Relaxed structures from a DFT study of gaseous ZnMe(OH); name: hydroxo(methyl)zinc

They can include metastable forms and fragments. An ion may have rearranged or come apart. Learned potentials proposed many of the starting structures.

The neutral form of ZnMe(OH) (1 C, 4 H, 1 O and 1 Zn atoms, singlet), relaxed in ωB97X-D3(BJ):
7
pbc="F F F"
Zn -0.151 0.672 -0.021
C 0.139 -1.223 -0.148
H -0.472 -1.654 -0.945
H -0.125 -1.722 0.788
H 1.186 -1.445 -0.368
O -0.489 2.422 0.001
H -0.087 2.95 0.692

The cation of ZnMe(OH) (1 C, 4 H, 1 O and 1 Zn atoms, charge +1, doublet), relaxed in ωB97X-D3(BJ):
7
pbc="F F F"
Zn 0.445 -0.574 0.106
C -0.709 1.253 0.003
H -0.108 1.747 0.771
H -1.686 0.859 0.282
H -0.536 1.516 -1.041
O 1.415 -2.031 0.228
H 1.181 -2.769 -0.349

The anion of ZnMe(OH) (1 C, 4 H, 1 O and 1 Zn atoms, charge -1, doublet), relaxed in ωB97X-D3(BJ):
7
pbc="F F F"
Zn 0.243 0.694 0.243
C 0.046 -1.246 -0.092
H -0.836 -1.455 -0.712
H -0.057 -1.785 0.854
H 0.932 -1.634 -0.604
O -0.432 2.384 -0.068
H 0.104 3.043 0.378
